Relaxed structures: amorphous SiO2/HfO2 with an oxide layer of 50% Ca and 50% Gd

Each slab has the added oxide between SiO2 below and HfO2 above. Learned potentials melted, quenched and relaxed it. DFT then relaxed only its middle, for up to 12 steps.

A slab (Ca4Gd4Hf24O106Si24), relaxed in r2SCAN:
162
Lattice="10.5 0 0 0 10.5 0 0 0 29" pbc="T T F"
O 0.461 9.756 5.13
O 0.655 1.933 5.236
O 9.621 7.134 5.326
O 3.019 0.403 5.563
O 9.746 4.379 5.63
Si 1.363 0.512 5.74
Si 9.87 8.713 5.824
O 8.379 9.39 5.814
Si 10.28 2.947 6.221
O 5.738 10.232 6.243
Si 9.252 5.818 6.274
Si 4.124 10.233 6.621
O 7.651 5.815 6.679
O 3.642 8.702 6.681
O 8.962 2.128 6.759
O 4.944 6.432 6.757
Si 7.14 9.61 6.871
O 2.16 6.698 7.22
O 0.056 8.493 7.277
O 1.25 0.537 7.356
Si 3.674 7.267 7.392
O 0.745 3.134 7.536
Si 6.43 6.566 7.471
O 6.796 8.162 7.535
O 10.139 5.967 7.63
Si 0.728 7.141 7.872
O 7.773 0.113 7.984
O 4.055 0.388 8.114
Si 8.644 1.46 8.211
Si 0.999 1.764 8.393
O 6.143 5.999 8.993
O 3.961 7.389 8.987
O 10.049 1.344 9.066
O 7.716 2.414 9.13
Si 3.74 1.218 9.425
O 4.612 2.549 9.362
O 2.165 1.669 9.504
O 0.948 7.446 9.45
Si 4.819 6.353 9.862
O 3.994 4.994 10.052
Si 4.684 3.634 10.577
O 9.713 9.207 10.588
Si 7.394 2.64 10.718
O 4.128 0.319 10.761
O 6.29 3.816 10.824
Si 0.405 8.166 10.831
O 6.671 1.187 11.229
O 5.123 6.947 11.313
O 8.719 2.674 11.591
O 10.279 6.876 11.706
O 1.576 8.882 11.712
Si 5.461 0.272 11.797
Gd 9.339 0.479 11.763
O 3.92 3.113 11.864
O 6.058 9.277 11.921
O 7.617 7.146 12.089
Si 6.125 7.705 12.297
O 0.687 1.308 12.433
Gd 2.391 0.14 12.651
Si 9.039 6.667 12.679
O 4.792 0.716 13.193
O 9.008 5.107 13.188
Ca 0.348 3.312 13.467
O 6.611 3.874 13.566
O 8.843 10.113 13.722
Gd 4.727 2.868 13.847
O 5.638 7.415 13.818
O 9.226 7.488 14.096
Si 7.967 4.306 14.214
O 2.52 2.568 14.257
O 3.497 5.986 14.643
O 0.9 5.314 14.841
Si 9.075 8.989 14.784
O 8.895 3.175 14.943
O 2.05 0.1 14.99
Si 4.543 7.208 14.991
O 3.846 8.626 15.327
O 7.733 5.418 15.433
Si 2.038 1.674 15.503
Si 2.218 5.724 15.639
O 10.428 8.942 15.754
O 0.566 2.134 15.922
O 5.335 3.424 16.034
O 8.007 8.854 16.043
Gd 9.783 6.246 16.081
O 5.258 6.741 16.4
Hf 2.08 9.201 16.447
O 1.93 7.137 16.483
O 3.106 1.715 16.722
Hf 9.37 2.632 16.918
O 2.566 4.729 16.891
Hf 6.385 5 16.908
Ca 5.729 9.166 16.963
O 10.242 4.47 17.372
O 5.894 0.868 17.649
Hf 4.685 2.455 17.604
O 7.668 3.516 17.622
Hf 9.361 9.304 17.626
O 8.764 0.797 17.734
O 0.8 10.172 17.788
O 9.994 7.365 17.947
O 3.485 9.473 17.887
O 4.934 4.519 18.327
O 7.27 6.171 18.294
Hf 1.435 3.974 18.398
Ca 3.557 6.59 18.358
O 0.211 2.4 18.715
O 7.489 9.158 18.803
O 3.146 3.026 19.154
Hf 7.086 0.709 19.303
O 5.131 8.011 19.36
Hf 0.321 0.58 19.59
O 1.553 5.497 19.645
O 5.997 2.607 19.678
O 10.027 9.17 19.686
Ca 7.901 4.256 19.754
Hf 0.29 7.316 19.79
Hf 6.975 7.393 19.764
O 2.215 8.022 19.781
Hf 3.671 9.415 19.884
Hf 4.602 3.819 20.233
O 5.462 0.089 20.33
O 2.168 0.375 20.34
O 8.9 0.945 20.343
O 5.699 5.604 20.444
O 9.016 6.248 20.368
O 0.331 2.134 21.967
O 3.828 2.135 21.964
O 7.33 2.136 21.965
O 0.334 7.386 21.96
O 3.832 7.385 21.962
O 7.334 7.387 21.961
O 0.328 4.858 22.161
O 3.832 4.858 22.16
O 7.329 4.858 22.159
O 0.331 10.107 22.161
O 3.83 10.108 22.157
O 7.333 10.11 22.159
Hf 2.08 0.722 22.448
Hf 5.582 0.723 22.446
Hf 9.082 0.723 22.45
Hf 2.08 5.972 22.445
Hf 5.58 5.974 22.446
Hf 9.078 5.972 22.447
Hf 3.83 3.386 23.549
Hf 7.328 3.386 23.549
Hf 0.331 8.634 23.548
Hf 3.83 8.636 23.547
Hf 7.332 8.637 23.547
Hf 0.329 3.386 23.551
O 2.08 2.09 23.921
O 5.58 2.09 23.919
O 9.082 2.091 23.922
O 2.08 7.34 23.916
O 5.583 7.342 23.917
O 9.081 7.341 23.918
O 2.08 4.532 23.972
O 5.58 4.532 23.974
O 9.077 4.532 23.975
O 2.081 9.781 23.974
O 5.58 9.782 23.971
O 9.08 9.783 23.976

A slab (Ca4Gd4Hf24O106Si24), relaxed in r2SCAN:
162
Lattice="10.5 0 0 0 10.5 0 0 0 29" pbc="T T F"
O 3.448 8.718 5.223
O 0.634 7.739 5.378
O 6.03 9.548 5.353
O 8.596 8.468 5.712
O 4.009 0.845 5.82
Si 2.166 7.961 5.949
Si 4.506 9.771 5.934
O 7.993 0.663 5.985
O 9.42 3.087 6.103
Si 7.485 9.611 6.126
O 9.349 5.873 6.195
O 2.666 6.396 6.175
O 3.148 3.468 6.287
Si 9.773 7.464 6.268
O 10.472 0.589 6.369
Si 9.185 1.55 6.663
Si 3.411 1.947 6.882
Si 9.834 4.478 6.908
Si 2.521 4.906 6.883
O 0.948 4.583 7.057
O 1.863 9.152 7.064
Si 1.078 0.036 7.425
O 2.069 1.305 7.54
O 4.611 9.432 7.532
O 7.209 9.273 7.689
O 10.144 7.732 7.844
O 4.399 2.02 8.18
O 3.348 5.159 8.241
O 8.902 1.745 8.263
O 9.188 4.302 8.397
Si 5.838 8.989 8.487
O 0.243 10.16 8.765
O 5.655 7.423 8.875
Si 10.259 8.634 9.18
Si 9.068 2.988 9.356
Si 4.21 2.059 9.774
Si 3.543 4.929 9.805
O 5.796 9.857 9.841
O 0.736 7.759 10.139
O 8.914 8.892 10.068
O 3.263 0.791 10.209
O 10.387 2.732 10.165
O 3.359 3.383 10.193
O 5.024 5.362 10.243
O 7.763 3.228 10.333
Si 5.793 6.742 10.389
O 5.573 1.977 10.617
O 2.538 5.896 10.571
O 7.226 6.382 11.102
Si 1.226 6.588 11.135
O 5.119 7.87 11.41
Si 5.672 9.425 11.386
Ca 0.316 1.242 11.544
Si 6.747 2.717 11.512
O 0.188 5.39 11.472
Si 8.701 9.089 11.667
Si 3.21 0.433 11.781
O 7.141 9.406 12.033
O 2.021 9.824 11.994
O 4.671 10.382 12.214
O 5.87 3.83 12.352
O 9.608 10.124 12.434
O 2.576 1.722 12.508
O 1.619 7.27 12.547
O 9.022 7.664 12.453
Si 7.926 6.444 12.586
O 7.538 1.921 12.658
Si 10.358 4.618 12.862
O 10.385 2.997 13.06
O 8.816 5.15 13.161
Si 1.983 8.695 13.186
O 4.591 5.622 13.677
Si 5.29 4.162 13.841
O 6.96 6.836 13.802
Hf 2.104 3.014 13.943
O 3.444 8.726 13.85
O 1.065 4.908 13.962
O 4.009 3.292 14.407
O 0.958 8.895 14.426
Hf 4.804 7.375 14.461
Gd 8.468 2.528 14.58
Ca 9.166 9.18 14.581
O 6.524 4.063 14.911
O 1.548 1.792 15.191
Ca 1.268 6.576 15.478
O 8.949 0.666 15.652
Gd 7.557 5.914 15.944
O 3.522 6.901 15.942
Gd 2.088 10.283 15.938
O 9.511 7.319 16.049
O 6.01 7.666 15.96
O 9.018 4.114 16.21
O 3.961 9.624 16.582
Hf 4.617 7.653 17.564
O 0.764 9.15 17.594
O 2.402 1.002 17.742
Ca 4.39 4.112 17.672
O 0.702 5.676 17.735
O 5.993 5.742 17.652
Gd 9.593 0.412 17.775
O 5.292 2.003 17.979
O 0.097 2.36 17.995
Hf 9.996 7.479 18.003
O 5.873 9.329 18.008
Hf 9.704 4.124 18.081
Hf 4.274 0.227 18.331
O 8.627 6.042 18.455
O 3.484 6.196 18.57
O 8.733 8.833 18.622
O 3.469 8.78 18.899
O 7.963 3.667 18.985
O 7.919 0.76 19.056
O 2.73 3.716 19.078
Hf 1.648 2.076 19.382
Hf 6.617 2.219 19.449
Hf 1.889 5.521 19.437
Hf 6.877 5.582 19.419
Hf 1.743 9.407 19.527
Hf 7.04 9.377 19.505
O 0.718 7.476 19.803
O 0.346 0.413 19.894
O 5.623 4.034 19.941
O 0.339 4.065 19.941
O 6.101 7.439 19.859
O 5.628 0.411 20.022
O 2.961 0.549 19.991
O 1.615 2.223 21.578
O 6.865 2.213 21.579
O 1.618 5.711 21.573
O 6.867 5.715 21.576
O 1.617 9.214 21.577
O 6.868 9.209 21.578
O 4.34 2.212 21.772
O 9.588 2.217 21.769
O 4.342 5.712 21.769
O 9.591 5.715 21.766
O 4.342 9.212 21.769
O 9.593 9.218 21.772
Hf 0.206 0.468 22.062
Hf 5.456 0.462 22.063
Hf 0.209 3.966 22.059
Hf 5.457 3.964 22.062
Hf 0.209 7.464 22.057
Hf 5.46 7.462 22.062
Hf 2.872 2.214 23.16
Hf 8.122 2.215 23.162
Hf 2.873 5.712 23.158
Hf 8.125 5.713 23.159
Hf 2.873 9.211 23.16
Hf 8.123 9.213 23.161
O 1.579 0.47 23.531
O 6.829 0.463 23.532
O 1.58 3.97 23.535
O 6.831 3.967 23.532
O 1.581 7.463 23.529
O 6.832 7.464 23.536
O 4.019 0.461 23.585
O 9.27 0.466 23.587
O 4.022 3.963 23.586
O 9.273 3.965 23.585
O 4.022 7.462 23.586
O 9.273 7.463 23.582

A slab (Ca4Gd4Hf24O106Si24), relaxed in r2SCAN:
162
Lattice="10.5 0 0 0 10.5 0 0 0 29" pbc="T T F"
O 6.463 9.793 5.323
O 0.962 0.732 5.376
O 8.982 10.395 5.384
O 3.79 0.089 5.604
O 9.45 2.54 5.625
O 8.366 7.775 5.561
O 7.145 3.904 5.704
O 9.337 5.275 5.934
Si 7.912 9.303 5.902
Si 9.97 1.032 5.984
O 4.889 5.607 6.007
O 4.597 8.189 6.051
Si 2.286 0.317 6.24
O 4.737 3.018 6.247
Si 5.062 9.721 6.161
Si 8.681 3.822 6.271
Si 5.747 4.28 6.438
Si 9.066 6.73 6.615
Si 4.341 6.861 6.912
O 0.046 7.358 6.946
O 1.889 9.407 6.952
O 2.49 1.681 7.114
O 2.732 6.909 7.257
Si 3.699 2.698 7.436
Si 1.471 7.931 7.509
O 7.829 9.237 7.535
O 9.979 0.842 7.6
O 5.452 10.163 7.7
O 8.748 3.639 7.891
O 8.011 6.479 7.875
O 3.157 4.156 7.977
O 6.177 4.528 7.989
O 5.326 6.929 8.221
O 0.675 4.201 8.616
Si 6.609 5.971 8.596
Si 6.807 9.943 8.59
O 4.516 2.015 8.655
O 7.636 0.842 8.927
Si 9.241 0.722 9.014
O 1.322 8.318 9.077
Si 9.72 3.635 9.161
Si 2.152 4.376 9.221
O 9.672 9.839 9.725
O 9.905 2.058 9.751
O 6.445 9.236 9.945
O 2.07 5.743 10.045
Si 4.275 2.456 10.21
O 2.737 3.183 10.248
O 6.851 6.108 10.188
Si 0.427 8.939 10.299
O 9.174 4.445 10.37
O 5.518 3.34 10.77
O 10.388 7.436 10.869
Si 1.149 6.404 11.229
Ca 1.09 1.585 11.288
O 1.187 9.926 11.286
O 4.015 1.312 11.367
Gd 6.063 7.741 11.409
Gd 8.732 5.656 12.041
O 2.138 7.395 11.965
O 0.527 5.325 12.235
Si 6.196 3.335 12.264
O 7.411 2.216 12.355
O 4.585 6.544 12.477
O 7.803 7.596 12.699
O 6.835 4.657 12.902
O 9.884 1.155 13.008
Si 3.897 1.699 12.985
Si 3.309 7.264 13.041
O 4.925 2.934 13.237
O 2.326 1.943 13.27
O 3.56 8.867 13.302
Si 8.664 2.116 13.418
O 9.206 3.603 13.78
O 4.414 0.595 14.032
O 6.065 8.961 14.121
Si 4.603 9.524 14.343
Gd 0.979 0.505 14.37
Ca 0.579 4.869 14.384
O 2.694 6.65 14.431
O 8.983 6.135 14.572
Hf 7.676 7.737 14.66
O 7.927 1.638 14.84
Gd 7.523 4.511 15.114
O 6.517 6.413 15.536
O 0.976 9.129 15.54
O 8.271 9.554 15.609
O 3.977 9.168 15.81
O 0.399 1.895 15.92
Si 7.624 0.509 15.968
Hf 2.139 7.665 16.052
O 1.031 5.96 16.299
O 6.072 0.612 16.447
O 6.713 3.658 17.136
Ca 9.96 9.351 17.316
O 8.528 0.922 17.358
Ca 5.265 5.913 17.36
O 8.891 7.317 17.542
O 3.651 0.839 17.598
O 9.445 4.136 17.612
O 3.582 7.516 17.55
Hf 10.353 2.171 17.749
O 4.059 3.901 17.66
Hf 4.771 9.514 17.696
Hf 5.292 2.275 17.87
Hf 10.378 6.004 17.906
O 1.026 7.873 18.051
O 6.203 8.208 18.102
O 0.665 0.407 18.459
O 1.515 2.753 18.688
O 5.877 0.263 18.886
Hf 7.837 4.108 19.036
O 1.443 5.606 19.124
O 6.709 5.721 19.058
Hf 7.719 7.474 19.136
Hf 2.456 0.847 19.15
Hf 2.875 4.142 19.21
Hf 2.544 7.404 19.248
Hf 7.717 0.71 19.301
O 6.614 2.542 19.362
O 3.447 9.384 19.473
O 9.125 2.308 19.625
O 8.666 9.382 19.581
O 3.861 2.348 19.733
O 9.16 5.843 19.698
O 3.875 5.901 19.726
O 2.582 0.621 21.33
O 7.835 0.627 21.316
O 2.583 4.11 21.337
O 7.835 4.122 21.316
O 2.585 7.609 21.329
O 7.837 7.62 21.313
O 5.105 0.623 21.513
O 10.36 0.623 21.525
O 5.107 4.121 21.519
O 10.36 4.121 21.528
O 5.109 7.619 21.509
O 10.363 7.623 21.52
Hf 3.988 2.371 21.815
Hf 9.244 2.373 21.807
Hf 3.99 5.869 21.814
Hf 9.246 5.873 21.803
Hf 3.992 9.369 21.807
Hf 9.247 9.373 21.805
Hf 1.327 0.619 22.916
Hf 6.576 0.623 22.898
Hf 1.325 4.118 22.92
Hf 6.579 4.123 22.901
Hf 1.327 7.618 22.914
Hf 6.578 7.622 22.895
O 0.175 2.37 23.345
O 2.619 2.363 23.294
O 5.427 2.372 23.335
O 7.866 2.376 23.273
O 0.175 5.873 23.341
O 2.618 5.867 23.289
O 5.428 5.876 23.335
O 7.867 5.876 23.267
O 0.176 9.37 23.342
O 2.619 9.364 23.277
O 5.427 9.373 23.328
O 7.866 9.373 23.265

A slab (Ca4Gd4Hf24O106Si24), relaxed in r2SCAN:
162
Lattice="10.5 0 0 0 10.5 0 0 0 29" pbc="T T F"
O 3.967 4.629 5.265
O 3.258 1.998 5.5
O 1.226 3.705 5.556
O 4.621 7.228 5.598
Si 2.859 3.557 5.86
O 6.643 5.344 5.928
Si 5.016 5.669 6.012
O 9.648 1.973 6.329
O 9.304 4.615 6.308
O 6.356 9.007 6.262
O 3.869 9.921 6.317
O 8.404 7.239 6.366
Si 10.417 3.417 6.539
Si 4.815 8.59 6.532
O 8.76 9.915 6.489
Si 3.644 0.997 6.747
Si 8.084 5.656 6.693
Si 7.81 8.662 6.894
Si 8.967 0.831 7.277
O 5.014 1.647 7.336
O 2.965 3.715 7.471
O 4.716 5.544 7.59
O 7.546 1.38 7.835
O 2.458 1.23 7.889
O 0.539 3.223 8.057
O 4.599 8.04 8.061
O 2.336 6.853 8.245
O 8.011 5.58 8.321
Si 2.073 2.758 8.424
Si 6.07 1.26 8.483
Si 3.93 6.607 8.488
O 7.625 8.585 8.528
O 9.85 0.458 8.572
O 5.637 10.237 8.851
O 10.43 6.488 9.045
O 0.984 8.976 9.137
Si 1.247 7.373 9.338
Si 8.988 5.995 9.603
Si 6.521 9.148 9.64
Si 0.068 10.153 9.792
O 6.024 2.066 9.893
O 2.409 2.989 9.937
O 4.103 6.021 9.976
O 0.614 0.953 10.598
O 9.434 4.806 10.595
O 8.297 7.145 10.557
O 5.457 8.415 10.678
O 7.603 9.754 10.695
O 1.86 7.027 10.838
O 9.993 9.185 11.048
Si 3.182 6.152 11.305
Si 8.513 8.572 11.397
Si 5.627 1.856 11.459
Si 2.789 3.15 11.473
O 4.301 2.734 11.721
O 5.326 0.297 11.84
O 2.574 4.71 11.847
O 3.074 9.389 11.831
Si 4.644 9.263 11.895
Si 0.333 1.677 12.04
O 9.834 2.94 12.227
Si 9.365 4.516 12.209
O 1.826 2.276 12.42
O 6.742 2.339 12.53
O 4.122 6.542 12.519
O 7.919 4.956 12.664
O 8.022 8.286 12.867
Gd 6.426 6.467 12.983
O 10.432 0.543 13.073
O 10.436 5.337 13.213
O 5.237 8.746 13.326
Gd 1.38 9.216 13.263
O 5.518 4.47 13.864
Si 6.35 3.091 14.026
Gd 6.449 10.413 14.15
Ca 3.237 5.15 14.261
O 0.071 7.802 14.489
O 5.391 1.87 14.604
Si 10.443 6.196 14.623
O 2.846 7.759 14.652
O 7.713 3.121 14.913
Ca 0.098 1.592 15.067
O 6.506 7.273 15.12
O 1.658 10.407 15.052
O 9.035 5.99 15.449
O 1.744 3.08 15.507
Hf 4.523 7.834 15.549
O 8.101 9.732 15.47
Ca 3.373 1.372 15.594
O 1.148 5.691 15.624
O 5.022 9.82 15.815
O 4.37 5.766 16.177
Hf 8.108 7.704 16.159
Ca 1.484 8.634 16.38
Gd 8.275 4.187 16.751
O 9.334 1.729 16.998
Hf 1.565 4.292 17.067
Hf 8.267 0.104 17.269
O 3.674 8.23 17.404
O 9.746 8.94 17.37
O 3.22 0.412 17.638
O 6.51 0.916 17.622
O 3.277 3.123 17.589
O 6.333 3.652 17.648
O 6.809 8.758 17.619
O 10.294 3.914 17.732
O 7.728 6.358 17.691
Hf 4.629 4.668 17.846
Hf 4.95 9.981 17.952
O 2.616 5.642 18.291
O 0.982 0.622 19.039
Hf 10.115 2.212 19.048
Hf 2.984 1.744 19.141
O 5.116 6.166 19.062
Hf 6.804 7.407 19.138
O 8.907 0.43 19.182
Hf 6.413 2.248 19.181
Hf 3.289 7.272 19.167
Hf 10.27 9.404 19.254
O 4.864 0.85 19.473
O 1.544 8.398 19.523
O 1.436 3.091 19.606
O 8.312 3.079 19.581
O 4.982 8.601 19.605
O 4.804 3.366 19.672
O 8.484 8.396 19.733
O 3.18 1.983 21.289
O 6.677 1.985 21.287
O 10.175 1.982 21.284
O 3.179 7.233 21.287
O 6.673 7.234 21.289
O 10.178 7.232 21.285
O 3.181 4.51 21.48
O 6.674 4.511 21.481
O 10.179 4.508 21.48
O 3.18 9.759 21.48
O 6.676 9.761 21.479
O 10.178 9.76 21.48
Hf 1.43 3.394 21.767
Hf 4.927 3.393 21.771
Hf 8.427 3.394 21.769
Hf 1.428 8.645 21.766
Hf 4.928 8.643 21.77
Hf 8.427 8.645 21.769
Hf 3.18 0.729 22.872
Hf 6.678 0.73 22.871
Hf 10.179 0.732 22.869
Hf 3.18 5.979 22.871
Hf 6.677 5.979 22.873
Hf 10.179 5.98 22.868
O 1.424 2.025 23.241
O 4.932 2.024 23.247
O 8.43 2.024 23.244
O 1.425 7.274 23.238
O 4.928 7.272 23.245
O 8.43 7.271 23.239
O 1.431 4.832 23.295
O 4.926 4.829 23.302
O 8.427 4.83 23.295
O 1.43 10.084 23.293
O 4.929 10.081 23.298
O 8.427 10.082 23.295

A slab (Ca4Gd4Hf24O106Si24), relaxed in r2SCAN:
162
Lattice="10.5 0 0 0 10.5 0 0 0 29" pbc="T T F"
O 2.502 4.258 5.085
O 5.231 5.897 5.307
O 10.445 3.09 5.503
Si 3.899 4.96 5.734
O 7.493 2.953 5.928
O 7.966 6.501 5.963
Si 1.437 3.488 6.098
O 4.702 3.563 6.062
Si 9.06 3.06 6.443
Si 6.396 6.218 6.451
O 0.376 6.528 6.476
O 3.147 6.063 6.707
O 2.119 2.193 6.762
Si 6.14 3.351 6.811
Si 9.309 6.097 6.846
O 9.16 4.525 7.088
O 5.918 7.503 7.306
O 6.425 4.864 7.388
Si 1.668 5.991 7.397
O 9.197 1.808 7.477
O 1.319 4.409 7.457
O 5.834 2.175 7.88
O 5.696 10.062 8.045
O 3.481 0.656 8.126
Si 2.323 1.757 8.314
O 9.209 6.753 8.294
Si 5.029 0.92 8.545
Si 6.169 8.598 8.466
O 7.749 8.847 8.657
O 0.892 1.212 8.836
O 1.892 6.64 8.877
Si 9.854 1.72 8.959
O 0.089 8.69 9.041
O 3.064 2.921 9.248
Si 9.098 9.249 9.421
O 9.15 0.321 9.525
O 5.344 7.945 9.712
Si 0.952 7.539 9.824
Si 8.883 6.599 9.9
O 5.24 0.959 10.15
O 9.658 2.813 10.111
O 7.729 5.56 10.211
O 5.223 4.202 10.479
O 10.418 6.373 10.504
Si 3.608 3.759 10.589
O 8.712 8.131 10.663
O 2.67 4.969 11.01
O 1.691 8.331 10.983
Si 6.516 4.927 11.221
Si 5.305 7.813 11.334
Si 5.952 0.422 11.486
O 7.506 0.71 11.561
O 3.044 0.084 11.73
O 6.039 9.257 11.676
O 3.432 2.701 11.825
O 5.918 6.386 11.776
Si 2.667 9.049 12.049
Ca 0.847 4.945 12.127
O 3.899 8.009 12.109
Gd 8.964 2.199 12.15
O 7.302 3.939 12.219
O 10.264 0.178 12.293
Si 3.583 1.351 12.682
O 5.189 1.016 12.782
Gd 8.126 9.243 12.765
O 1.874 9.168 13.464
Si 0.366 9.837 13.503
O 10.296 3.37 13.657
O 9.986 8.495 13.768
O 7.078 7.836 13.923
O 8.172 0.693 14.143
O 2.946 1.539 14.113
O 0.873 5.594 14.424
O 0.19 0.194 14.921
Si 0.162 4.223 15.02
Si 9.086 0.368 15.448
Ca 7.371 2.862 15.446
Gd 3.4 4.897 15.39
O 3.311 7.073 15.374
Ca 0.754 7.64 15.47
O 1.5 3.695 15.938
O 5.374 4.192 15.936
O 9.274 4.368 15.909
Gd 7.083 7.573 15.913
Ca 1.947 1.292 15.981
O 8.707 9.386 16.138
O 2.334 9.34 16.233
Si 3.637 8.349 16.282
O 5.185 8.86 16.274
O 8.95 1.572 16.457
O 3.529 5.391 17.639
O 7.195 5.667 17.631
O 3.547 2.899 17.839
O 7.16 3.103 17.83
O 0.243 5.532 17.837
O 0.287 0.22 17.925
O 3.534 8.04 17.93
O 0.21 8.219 17.88
O 3.69 0.141 18.017
O 7.087 0.261 17.973
Hf 5.417 4.265 17.974
O 0.173 3.023 18.067
Hf 8.995 4.316 18.052
O 7.203 8.313 18.076
Hf 1.84 4.216 18.247
Hf 8.938 9.635 18.225
Hf 1.891 9.544 18.365
Hf 5.481 9.633 18.365
Hf 3.684 1.649 19.446
Hf 7.171 1.735 19.401
O 5.397 5.745 19.447
Hf 7.182 6.836 19.414
Hf 0.164 6.882 19.403
Hf 0.155 1.629 19.47
O 8.91 5.753 19.542
Hf 3.644 6.754 19.474
O 8.915 0.559 19.656
O 1.935 5.709 19.677
O 1.927 0.535 19.757
O 5.433 0.568 19.791
O 5.399 3.071 19.769
O 8.858 3.078 19.834
O 1.951 3.041 19.908
O 1.917 8.239 19.909
O 5.353 8.262 19.877
O 8.984 8.293 19.856
O 0.164 1.899 21.532
O 3.662 1.899 21.532
O 7.164 1.902 21.531
O 0.165 7.15 21.534
O 3.663 7.15 21.535
O 7.167 7.151 21.534
O 0.17 4.427 21.729
O 3.668 4.426 21.728
O 7.169 4.428 21.726
O 0.168 9.675 21.728
O 3.667 9.675 21.728
O 7.168 9.677 21.725
Hf 1.918 3.311 22.018
Hf 5.419 3.313 22.016
Hf 8.918 3.313 22.016
Hf 1.917 8.562 22.02
Hf 5.418 8.563 22.017
Hf 8.918 8.563 22.018
Hf 0.168 0.648 23.116
Hf 3.669 0.649 23.116
Hf 7.169 0.649 23.114
Hf 0.17 5.898 23.118
Hf 3.67 5.896 23.118
Hf 7.17 5.898 23.117
O 1.914 1.941 23.491
O 5.415 1.943 23.487
O 8.915 1.943 23.487
O 1.921 4.75 23.543
O 5.421 4.751 23.542
O 8.919 4.751 23.542
O 1.915 7.191 23.493
O 5.416 7.192 23.49
O 8.918 7.192 23.491
O 1.919 10 23.542
O 5.42 10.001 23.541
O 8.918 10.001 23.542

A slab (Ca4Gd4Hf24O106Si24), relaxed in r2SCAN:
162
Lattice="10.5 0 0 0 10.5 0 0 0 29" pbc="T T F"
O 4.016 4.548 5.342
O 9.2 5.596 5.414
O 5.059 8.904 5.423
O 6.581 5.103 5.548
O 1.372 5.433 5.461
O 3.246 7.139 5.521
O 7.426 7.683 5.587
O 5.934 2.507 5.706
O 7.062 10.428 5.66
O 8.515 2.015 5.809
O 2.529 9.743 5.8
Si 2.9 5.617 5.929
O 0.161 3.307 5.982
Si 5.436 4.038 6.013
Si 7.759 6.128 5.996
O 0.315 0.647 6.112
Si 0.003 4.905 6.135
Si 3.629 8.592 6.093
Si 6.535 8.962 6.089
Si 7.073 1.446 6.239
Si 9.963 1.967 6.512
Si 1.467 10.311 6.885
O 5.168 4.098 7.628
O 2.956 5.472 7.554
O 7.894 6.068 7.607
O 0.84 8.974 7.603
O 10.377 5.223 7.734
O 3.792 8.636 7.729
O 6.391 8.9 7.728
O 7.075 1.338 7.858
O 2.117 0.875 7.958
O 9.82 1.981 8.132
O 5.305 6.587 8.088
O 4.625 1.343 8.437
Si 4.356 5.309 8.353
Si 5.158 8.145 8.47
Si 9.157 5.873 8.587
Si 8.711 1.074 8.835
O 9.064 10.028 8.752
Si 10.329 8.851 8.977
O 9.65 7.347 9.057
Si 3.143 1.174 9.187
Si 5.952 1.699 9.246
O 8.705 4.718 9.636
O 6.501 3.157 9.692
O 4.062 4.906 9.86
O 2.832 2.542 9.975
O 5.078 8.485 9.996
O 8.584 1.909 10.226
O 3.227 10.42 10.204
O 6.131 0.656 10.416
Si 7.944 3.508 10.404
O 0.378 9.177 10.417
Si 2.935 4.038 10.718
O 1.576 4.821 10.821
Si 3.921 9.149 10.949
O 3.002 7.977 11.495
Ca 9.639 0.068 11.831
Ca 1.118 6.715 11.819
O 7.911 3.933 11.911
Si 6.273 0.127 12.034
O 7.634 9.84 12.098
O 3.668 3.81 12.174
O 4.898 9.639 12.2
O 6.064 1.345 13.033
O 5.16 5.816 13.309
Si 8.661 4.037 13.391
O 9.612 5.412 13.43
O 9.499 2.674 13.51
Si 3.929 4.786 13.453
Gd 4.048 7.758 13.62
O 2.619 5.741 13.809
O 0.202 7.734 13.821
O 0.064 10.397 13.775
O 2.454 9.208 13.966
Si 0.894 9.151 14.396
O 7.466 4.22 14.452
Si 9.911 6.498 14.669
Gd 6.123 2.422 14.889
O 4.023 3.936 14.865
Ca 6.557 6.136 15.212
Gd 10.018 1.48 15.271
O 8.589 7.022 15.385
O 0.597 5.901 15.632
O 4.711 7.769 15.679
Hf 2.213 4.669 15.821
O 1.141 2.926 15.924
O 7.935 1.829 15.986
O 0.931 9.317 15.985
Ca 3.259 10.188 15.958
O 4.828 1.337 16.251
O 2.868 6.082 17.185
O 6.362 6.161 17.494
O 9.924 1.109 17.601
Gd 0.914 7.596 17.59
O 2.631 1.047 17.741
O 6.232 3.293 17.693
O 2.795 3.634 17.671
Hf 4.586 7.492 17.727
O 6.271 8.741 17.749
O 3.008 8.819 17.736
O 9.771 3.583 17.842
O 9.588 6.305 17.79
O 9.481 8.87 17.769
Hf 4.381 2.26 17.94
Hf 8.145 2.353 17.915
Hf 1.019 2.317 18.108
Hf 8.01 7.469 18.083
O 7.819 0.738 19.045
O 4.687 0.761 19.191
Hf 6.253 4.847 19.186
Hf 2.787 4.999 19.247
Hf 9.751 10.172 19.198
Hf 9.76 5.011 19.268
O 1.1 6.028 19.309
O 4.515 6.068 19.252
Hf 6.227 9.954 19.329
Hf 2.697 10.109 19.279
O 0.968 0.836 19.542
O 7.89 6.059 19.56
O 1.008 8.857 19.608
O 1.085 3.547 19.709
O 4.492 3.543 19.681
O 7.954 3.539 19.672
O 4.52 8.757 19.734
O 7.972 8.761 19.765
O 2.751 4.694 21.349
O 6.253 4.695 21.348
O 9.751 4.694 21.348
O 2.75 9.946 21.361
O 6.253 9.945 21.358
O 9.749 9.946 21.363
O 2.751 2.165 21.548
O 6.249 2.166 21.549
O 9.749 2.167 21.549
O 2.751 7.42 21.553
O 6.25 7.419 21.552
O 9.751 7.419 21.553
Hf 1.001 3.28 21.83
Hf 4.5 3.279 21.832
Hf 7.999 3.281 21.831
Hf 1.001 8.534 21.845
Hf 4.501 8.532 21.843
Hf 8.001 8.533 21.844
Hf 2.75 0.696 22.943
Hf 6.25 0.694 22.942
Hf 9.749 0.698 22.944
Hf 2.75 5.941 22.935
Hf 6.25 5.942 22.935
Hf 9.75 5.94 22.935
O 1 4.646 23.305
O 4.502 4.645 23.305
O 8.003 4.647 23.305
O 1.001 9.9 23.32
O 4.505 9.898 23.317
O 7.998 9.899 23.319
O 1 1.842 23.36
O 4.499 1.84 23.363
O 7.998 1.842 23.361
O 1 7.086 23.364
O 4.499 7.086 23.365
O 7.998 7.087 23.363
